Relaxed structures: Cu(111) on HfN(110) (rock salt structure)

The metal film is strained to fit the substrate, and the learned potential PET-MAD placed it. DFT then relaxed the substrate's upper half and the film's two nearest planes, with the rest of the film rigid.

The substrate's slab alone (24 Hf and 24 N atoms), relaxed in r2SCAN+rVV10:
48
Lattice="0 4.515 0 -12.7705 0 0 0 0 27.329" pbc="T T F"
Hf -9.579 0.004 5.5
Hf -6.387 0.004 5.5
Hf -3.194 0.004 5.5
Hf -0.002 0.004 5.5
N -9.579 2.262 5.567
N -6.387 2.262 5.567
N -3.194 2.262 5.567
N -0.002 2.262 5.567
N -11.175 0.005 7.036
N -7.983 0.005 7.036
N -4.79 0.005 7.036
N -1.598 0.005 7.036
Hf -11.176 2.262 6.962
Hf -7.983 2.262 6.962
Hf -4.791 2.262 6.962
Hf -1.598 2.262 6.962
Hf -9.578 0 8.647
Hf -6.385 0 8.647
Hf -3.193 0 8.647
Hf 0 0 8.647
N -9.578 2.257 8.647
N -6.385 2.257 8.647
N -3.193 2.257 8.647
N 0 2.257 8.647
N -11.174 0 10.256
N -7.981 0 10.256
N -4.789 0 10.256
N -1.596 0 10.256
Hf -11.174 2.258 10.291
Hf -7.981 2.258 10.291
Hf -4.788 2.258 10.291
Hf -1.596 2.258 10.291
N -9.578 2.255 11.887
N -6.385 2.255 11.887
N -3.192 2.255 11.887
N 0 2.255 11.887
Hf -9.577 4.513 11.956
Hf -6.385 4.513 11.956
Hf -3.192 4.513 11.956
Hf 0.001 4.513 11.956
Hf -11.174 2.254 13.413
Hf -7.981 2.254 13.413
Hf -4.788 2.254 13.413
Hf -1.596 2.254 13.413
N -11.174 4.514 13.355
N -7.981 4.514 13.355
N -4.788 4.514 13.355
N -1.596 4.514 13.355

The strained film alone (40 Cu atoms), relaxed in r2SCAN+rVV10:
40
Lattice="0 4.515 0 -12.7705 0 0 0 0 27.329" pbc="T T F"
Cu -12.022 0.916 15.592
Cu -9.468 0.916 15.592
Cu -6.914 0.916 15.592
Cu -4.36 0.916 15.592
Cu -1.805 0.916 15.592
Cu -10.745 3.173 15.592
Cu -8.191 3.173 15.592
Cu -5.637 3.173 15.592
Cu -3.082 3.173 15.592
Cu -0.528 3.173 15.592
Cu -10.745 0.148 17.593
Cu -8.191 0.148 17.593
Cu -5.637 0.148 17.593
Cu -3.083 0.148 17.593
Cu -0.529 0.148 17.593
Cu -12.023 2.405 17.593
Cu -9.468 2.405 17.593
Cu -6.914 2.405 17.593
Cu -4.36 2.405 17.593
Cu -1.806 2.405 17.593
Cu -10.746 1.64 19.611
Cu -8.192 1.64 19.611
Cu -5.638 1.64 19.611
Cu -3.084 1.64 19.611
Cu -0.53 1.64 19.611
Cu -12.023 3.897 19.611
Cu -9.469 3.897 19.611
Cu -6.915 3.897 19.611
Cu -4.361 3.897 19.611
Cu -1.807 3.897 19.611
Cu -12.023 0.887 21.667
Cu -9.469 0.887 21.667
Cu -6.915 0.887 21.667
Cu -4.361 0.887 21.667
Cu -1.807 0.887 21.667
Cu -10.746 3.145 21.667
Cu -8.192 3.145 21.667
Cu -5.638 3.145 21.667
Cu -3.084 3.145 21.667
Cu -0.53 3.145 21.667
